Relaxed structures from a DFT study of CF3 adsorbed on Rh(111) precovered with 4.0 I per nm²

They can include metastable forms and reference structures, such as a clean host or a free molecule. Learned potentials proposed many of the starting structures, and made any amorphous part.

A slab (CF3I4Rh64), relaxed in rev-vdW-DF2 with the first 32 atoms held:
72
Lattice="10.7803 0 0 -5.3901 9.336 0 0 0 22.5" pbc="T T F"
Rh 0 1.556 6
Rh 2.695 1.556 6
Rh 5.39 1.556 6
Rh 8.085 1.556 6
Rh -1.347 3.89 6
Rh 1.347 3.89 6
Rh 4.043 3.89 6
Rh 6.738 3.89 6
Rh -2.695 6.224 6
Rh 0 6.224 6
Rh 2.695 6.224 6
Rh 5.39 6.224 6
Rh -4.043 8.558 6
Rh -1.348 8.558 6
Rh 1.348 8.558 6
Rh 4.043 8.558 6
Rh 1.347 0.778 8.2
Rh 4.043 0.778 8.2
Rh 6.738 0.778 8.2
Rh 9.433 0.778 8.2
Rh 0 3.112 8.2
Rh 2.695 3.112 8.2
Rh 5.39 3.112 8.2
Rh 8.085 3.112 8.2
Rh -1.347 5.446 8.2
Rh 1.347 5.446 8.2
Rh 4.043 5.446 8.2
Rh 6.738 5.446 8.2
Rh -2.695 7.78 8.2
Rh 0 7.78 8.2
Rh 2.695 7.78 8.2
Rh 5.39 7.78 8.2
Rh 0.001 0.004 10.36
Rh 2.689 0.005 10.383
Rh 5.383 0.006 10.358
Rh 8.086 0.002 10.372
Rh -1.35 2.337 10.387
Rh 1.351 2.336 10.386
Rh 4.038 2.328 10.381
Rh 6.728 2.341 10.377
Rh -0.003 4.662 10.375
Rh 2.691 4.664 10.359
Rh 5.388 4.671 10.385
Rh 8.079 4.67 10.364
Rh -4.037 7.007 10.374
Rh -1.35 7.002 10.387
Rh 1.341 7.006 10.375
Rh 4.04 7.001 10.375
Rh 0.004 1.573 12.521
Rh 8.115 1.559 12.546
Rh 4.043 3.879 12.518
Rh 2.713 6.227 12.537
Rh -0.023 6.258 12.547
Rh 1.331 8.543 12.538
Rh -4.017 8.589 12.546
Rh -1.371 8.564 12.521
Rh 4.023 8.578 12.541
Rh 5.345 1.575 12.551
Rh -1.344 3.869 12.57
Rh 1.352 3.854 12.55
Rh 6.708 3.9 12.564
Rh -2.684 6.242 12.567
Rh 5.371 6.198 12.552
Rh 2.69 1.556 12.706
I 6.714 0.751 14.699
C 2.675 1.57 14.739
I 8.083 4.664 14.739
I 1.374 5.464 14.7
I 5.358 7.817 14.701
F 3.163 0.413 15.311
F 1.422 1.728 15.298
F 3.432 2.579 15.302

A slab (CF3I4Rh64), relaxed in rev-vdW-DF2 with the first 32 atoms held:
72
Lattice="10.7803 0 0 -5.3901 9.336 0 0 0 22.5" pbc="T T F"
Rh 0 1.556 6
Rh 2.695 1.556 6
Rh 5.39 1.556 6
Rh 8.085 1.556 6
Rh -1.347 3.89 6
Rh 1.347 3.89 6
Rh 4.043 3.89 6
Rh 6.738 3.89 6
Rh -2.695 6.224 6
Rh 0 6.224 6
Rh 2.695 6.224 6
Rh 5.39 6.224 6
Rh -4.043 8.558 6
Rh -1.348 8.558 6
Rh 1.348 8.558 6
Rh 4.043 8.558 6
Rh 1.347 0.778 8.2
Rh 4.043 0.778 8.2
Rh 6.738 0.778 8.2
Rh 9.433 0.778 8.2
Rh 0 3.112 8.2
Rh 2.695 3.112 8.2
Rh 5.39 3.112 8.2
Rh 8.085 3.112 8.2
Rh -1.347 5.446 8.2
Rh 1.347 5.446 8.2
Rh 4.043 5.446 8.2
Rh 6.738 5.446 8.2
Rh -2.695 7.78 8.2
Rh 0 7.78 8.2
Rh 2.695 7.78 8.2
Rh 5.39 7.78 8.2
Rh 0 0.005 10.36
Rh 2.687 0.015 10.39
Rh 5.383 0.003 10.356
Rh -1.344 2.332 10.389
Rh 1.348 2.333 10.407
Rh 4.038 2.329 10.377
Rh 6.739 2.337 10.373
Rh -2.697 4.672 10.363
Rh 0 4.665 10.364
Rh 2.689 4.663 10.36
Rh 5.387 4.67 10.364
Rh -4.04 7.015 10.377
Rh -1.354 7.006 10.39
Rh 1.344 7.007 10.378
Rh 4.044 6.996 10.393
Rh 2.695 9.332 10.367
Rh 5.358 1.569 12.531
Rh 8.101 1.584 12.542
Rh -1.345 3.882 12.526
Rh 4.032 3.885 12.509
Rh 6.739 3.872 12.535
Rh 1.333 8.54 12.543
Rh 4.027 8.539 12.54
Rh -1.368 8.563 12.524
Rh -0.007 1.575 12.574
Rh 1.338 3.869 12.552
Rh -2.666 6.244 12.56
Rh 2.714 6.234 12.551
Rh 5.36 6.221 12.551
Rh -0.044 6.253 12.552
Rh -4.023 8.582 12.568
Rh 2.724 1.585 12.75
I 6.723 0.787 14.694
I 6.757 5.386 14.711
I 1.308 5.49 14.7
I 5.292 9.242 14.719
C 2.949 1.814 14.767
F 3.902 2.764 15.132
F 3.349 0.662 15.41
F 1.83 2.22 15.459
